Relaxed surfaces of Pb3Pt3Bi4 (P4/m)

Miller indices refer to the conventional cell with roughly a = 6.8 Å, c = 22.7 Å. A slab's termination, or an adsorbate's site, needn't be the most stable one. Unless it was free, the lattice is the bulk crystal's, which may come from another functional.

A (100) slab (32 Bi, 24 Pb and 24 Pt atoms), relaxed in r2SCAN with the first 43 atoms held:
80
Lattice="6.8338 0 0 0 22.5516 0 0 0 30.4393" pbc="T T F"
Pb 5.622 0 11.799
Pb 1.15 2.957 11.854
Pb 1.15 19.595 11.854
Pt 3.417 4.584 12.959
Pt 0 7.835 12.959
Pt 3.417 11.276 12.959
Pt 0 14.716 12.959
Pt 3.417 17.968 12.959
Pb 1.212 0 14.118
Pb 5.684 2.957 14.064
Pb 5.684 19.595 14.064
Bi 1.69 6.167 14.671
Bi 5.129 6.167 14.686
Bi 1.708 9.578 14.665
Bi 5.123 9.578 14.667
Bi 1.708 12.974 14.665
Bi 5.123 12.974 14.667
Bi 1.69 16.385 14.671
Bi 5.129 16.385 14.686
Pb 4.576 0 15.163
Pb 2.312 2.957 15.225
Pb 2.312 19.595 15.225
Pt 0 1.441 16.376
Pt 0 4.39 16.376
Pt 3.417 7.835 16.376
Pt 0 11.276 16.376
Pt 3.417 14.716 16.376
Pt 0 18.162 16.376
Pt 0 21.111 16.376
Pb 4.522 2.957 17.526
Pb 4.522 19.595 17.526
Pb 2.257 0 17.588
Bi 1.705 6.167 18.065
Bi 5.144 6.167 18.08
Bi 1.711 9.578 18.084
Bi 5.126 9.578 18.087
Bi 1.711 12.974 18.084
Bi 5.126 12.974 18.087
Bi 1.705 16.385 18.065
Bi 5.144 16.385 18.08
Pb 5.622 0 18.633
Pb 1.15 2.957 18.687
Pb 1.15 19.595 18.687
Pb 0.768 0 7.184
Pb 5.336 3.248 7.651
Pb 5.336 19.304 7.651
Pb 4.419 0 8.009
Pb 1.861 3.185 8.417
Pb 1.861 19.367 8.417
Pt 6.656 1.421 9.47
Pt 6.656 21.131 9.47
Pt 6.512 4.285 9.976
Pt 6.512 18.267 9.976
Pb 2.16 0 10.366
Pt 0.04 11.276 10.522
Pb 4.243 2.798 10.74
Pb 4.243 19.753 10.74
Bi 1.527 6.109 11.127
Bi 1.527 16.442 11.127
Bi 5.026 6.196 11.237
Bi 5.026 16.355 11.237
Bi 1.799 9.456 11.312
Bi 5.055 9.506 11.311
Bi 5.055 13.045 11.311
Bi 1.799 13.095 11.312
Pt 3.365 4.592 19.587
Pt 3.365 17.959 19.587
Pt 0.116 7.776 19.799
Pt 3.603 11.276 19.844
Pt 0.116 14.776 19.799
Pt 4.241 7.18 20.824
Pt 4.241 15.371 20.824
Bi 5.514 4.757 21.199
Bi 5.514 17.794 21.199
Bi 2.217 9.207 21.332
Bi 2.217 13.345 21.332
Bi 1.786 5.936 21.406
Bi 5.448 9.508 21.425
Bi 5.448 13.044 21.425
Bi 1.786 16.615 21.406
